Relaxed surfaces of CoRh3P2 (P-4m2)

Miller indices refer to the conventional cell with roughly a = 3.8 Å, c = 5.4 Å. A slab's termination, or an adsorbate's site, needn't be the most stable one. Unless it was free, the lattice is the bulk crystal's, which may come from another functional.

A (101) slab (3 Co, 6 P and 9 Rh atoms), relaxed in RPBE with the first 10 atoms held:
18
Lattice="3.8838 0 0 0 6.7299 0 0 0 22.2695" pbc="T T F"
Rh 1.942 3.372 5.915
Co 0 0.008 6.156
P 1.942 1.11 6.685
P 0 4.509 6.75
Rh 0 2.274 7.517
Rh 1.942 5.59 7.529
Rh 1.942 1.124 9.092
Co 0 4.489 9.092
P 0 2.282 9.91
P 1.942 5.575 9.859
Rh 1.942 3.374 10.669
Rh 0 6.723 10.662
Co 0 2.23 12.222
Rh 1.942 5.62 12.276
P 0 0.043 13.045
P 1.942 3.336 13.017
Rh 1.942 1.184 13.789
Rh 0 4.397 13.792

A (101) slab with N added as an adsorbate (6 Co, 1 N, 12 P and 18 Rh atoms), relaxed in RPBE with the first 20 atoms held:
37
Lattice="-7.7676 0 0 -3.8838 -6.7299 0 0 0 22.2695" pbc="T T F"
Rh -9.709 -5.545 5.973
Rh -5.826 -5.545 5.973
Rh -7.768 -2.333 5.969
Rh -3.884 -2.333 5.969
P -7.768 -6.687 6.714
P -3.884 -6.687 6.714
P -9.709 -3.393 6.745
P -5.826 -3.393 6.745
Co -7.768 -4.498 7.54
Co -3.884 -4.498 7.54
Rh -5.826 -1.111 7.487
Rh -1.942 -1.111 7.487
Rh -7.768 -6.727 9.092
Rh -3.884 -6.727 9.092
Rh -5.826 -3.362 9.092
Rh -1.942 -3.362 9.092
P -7.768 -4.448 9.859
P -3.884 -4.448 9.859
P -5.826 -1.155 9.91
P -1.942 -1.155 9.91
Rh -9.709 -5.59 10.688
Rh -5.826 -5.599 10.716
Co -7.765 -2.251 10.665
Co -3.887 -2.251 10.665
Rh -1.942 -1.188 12.198
Rh -5.826 -1.087 12.243
Rh -7.799 -4.473 12.302
Rh -3.852 -4.473 12.302
P -7.775 -2.232 12.993
P -3.876 -2.232 12.993
P -5.826 -5.288 13.065
P -9.709 -5.668 13.173
Co -3.821 -0.102 13.683
Co -0.063 -0.102 13.683
Rh -9.709 -3.387 13.881
Rh -5.826 -3.185 13.916
N -5.826 -6.552 14.159

A (101) slab with N added as an adsorbate (6 Co, 1 N, 12 P and 18 Rh atoms), relaxed in RPBE with the first 20 atoms held:
37
Lattice="-7.7676 0 0 -3.8838 -6.7299 0 0 0 22.2695" pbc="T T F"
Rh -9.709 -5.545 5.973
Rh -5.826 -5.545 5.973
Rh -7.768 -2.333 5.969
Rh -3.884 -2.333 5.969
P -7.768 -6.687 6.714
P -3.884 -6.687 6.714
P -9.709 -3.393 6.745
P -5.826 -3.393 6.745
Co -7.768 -4.498 7.54
Co -3.884 -4.498 7.54
Rh -5.826 -1.111 7.487
Rh -1.942 -1.111 7.487
Rh -7.768 -6.727 9.092
Rh -3.884 -6.727 9.092
Rh -5.826 -3.362 9.092
Rh -1.942 -3.362 9.092
P -7.768 -4.448 9.859
P -3.884 -4.448 9.859
P -5.826 -1.155 9.91
P -1.942 -1.155 9.91
Co -7.778 -2.25 10.628
Rh -9.713 -5.597 10.698
Rh -5.82 -5.598 10.694
Co -3.88 -2.248 10.682
Rh -5.85 -1.15 12.211
Rh -1.927 -1.117 12.247
Rh -7.751 -4.473 12.271
Rh -3.904 -4.495 12.333
P -7.849 -2.299 12.919
P -3.89 -2.221 13.007
P -9.716 -5.63 13.098
P -5.802 -5.603 13.143
Co -7.763 -6.725 13.583
Co -7.69 -0.087 13.76
Rh -1.982 -3.369 13.876
Rh -5.83 -3.266 13.903
N -7.467 -1.779 14.516

A (101) slab with O added as an adsorbate (6 Co, 1 O, 12 P and 18 Rh atoms), relaxed in RPBE with the first 20 atoms held:
37
Lattice="-7.7676 0 0 -3.8838 -6.7299 0 0 0 22.2695" pbc="T T F"
Rh -9.709 -5.545 5.973
Rh -5.826 -5.545 5.973
Rh -7.768 -2.333 5.969
Rh -3.884 -2.333 5.969
P -7.768 -6.687 6.714
P -3.884 -6.687 6.714
P -9.709 -3.393 6.745
P -5.826 -3.393 6.745
Co -7.768 -4.498 7.54
Co -3.884 -4.498 7.54
Rh -5.826 -1.111 7.487
Rh -1.942 -1.111 7.487
Rh -7.768 -6.727 9.092
Rh -3.884 -6.727 9.092
Rh -5.826 -3.362 9.092
Rh -1.942 -3.362 9.092
P -7.768 -4.448 9.859
P -3.884 -4.448 9.859
P -5.826 -1.155 9.91
P -1.942 -1.155 9.91
Rh -9.712 -5.6 10.651
Rh -5.827 -5.587 10.693
Co -7.751 -2.254 10.678
Co -3.9 -2.253 10.655
Rh -5.807 -1.077 12.245
Rh -1.953 -1.138 12.201
Rh -7.825 -4.507 12.278
Rh -3.831 -4.489 12.279
P -7.743 -2.233 12.999
P -3.885 -2.236 12.983
P -5.82 -5.623 13.072
P -9.74 -5.608 13.276
Co -0.082 -0.054 13.636
Co -3.808 -0.054 13.714
Rh -5.816 -3.363 13.819
Rh -1.94 -3.238 13.877
O -9.124 -6.001 14.744

A (101) slab with O added as an adsorbate (6 Co, 1 O, 12 P and 18 Rh atoms), relaxed in RPBE with the first 20 atoms held:
37
Lattice="-7.7676 0 0 -3.8838 -6.7299 0 0 0 22.2695" pbc="T T F"
Rh -9.709 -5.545 5.973
Rh -5.826 -5.545 5.973
Rh -7.768 -2.333 5.969
Rh -3.884 -2.333 5.969
P -7.768 -6.687 6.714
P -3.884 -6.687 6.714
P -9.709 -3.393 6.745
P -5.826 -3.393 6.745
Co -7.768 -4.498 7.54
Co -3.884 -4.498 7.54
Rh -5.826 -1.111 7.487
Rh -1.942 -1.111 7.487
Rh -7.768 -6.727 9.092
Rh -3.884 -6.727 9.092
Rh -5.826 -3.362 9.092
Rh -1.942 -3.362 9.092
P -7.768 -4.448 9.859
P -3.884 -4.448 9.859
P -5.826 -1.155 9.91
P -1.942 -1.155 9.91
Rh -9.709 -5.599 10.668
Rh -5.826 -5.585 10.689
Co -7.772 -2.256 10.669
Co -3.88 -2.256 10.669
Rh -5.826 -1.126 12.202
Rh -1.942 -1.109 12.232
Rh -7.798 -4.506 12.292
Rh -3.854 -4.506 12.292
P -7.757 -2.239 12.996
P -3.894 -2.239 12.996
P -5.826 -5.648 13.112
P -9.709 -5.556 13.159
Co -7.771 -0.083 13.703
Co -3.88 -0.083 13.703
Rh -5.826 -3.373 13.831
Rh -1.942 -3.242 13.869
O -9.709 -6.198 14.654

A (101) slab with O added as an adsorbate (6 Co, 1 O, 12 P and 18 Rh atoms), relaxed in RPBE with the first 20 atoms held:
37
Lattice="-7.7676 0 0 -3.8838 -6.7299 0 0 0 22.2695" pbc="T T F"
Rh -5.826 -3.358 5.915
Rh -1.942 -3.358 5.915
Co -7.768 -6.722 6.156
Co -3.884 -6.722 6.156
P -9.709 -5.62 6.685
P -5.826 -5.62 6.685
P -7.768 -2.221 6.75
P -3.884 -2.221 6.75
Rh -7.768 -4.455 7.517
Rh -3.884 -4.455 7.517
Rh -5.826 -1.14 7.529
Rh -1.942 -1.14 7.529
Rh -9.709 -5.606 9.092
Rh -5.826 -5.606 9.092
Co -7.768 -2.241 9.092
Co -3.884 -2.241 9.092
P -7.768 -4.448 9.91
P -3.884 -4.448 9.91
P -5.826 -1.155 9.859
P -1.942 -1.155 9.859
Rh -7.768 -0.002 10.635
Rh -5.814 -3.351 10.669
Rh -1.953 -3.351 10.669
Rh -3.884 -0.027 10.679
Co -7.768 -4.493 12.178
Co -3.884 -4.56 12.258
Rh -5.906 -1.091 12.292
Rh -1.862 -1.091 12.292
P -9.707 -3.393 12.996
P -5.828 -3.393 12.996
P -3.884 -0.014 13.027
P -3.884 -6.629 13.237
Rh -9.567 -5.497 13.815
Rh -5.968 -5.497 13.815
Rh -3.884 -2.33 13.756
Rh -7.768 -2.46 13.855
O -7.767 -0.309 14.792
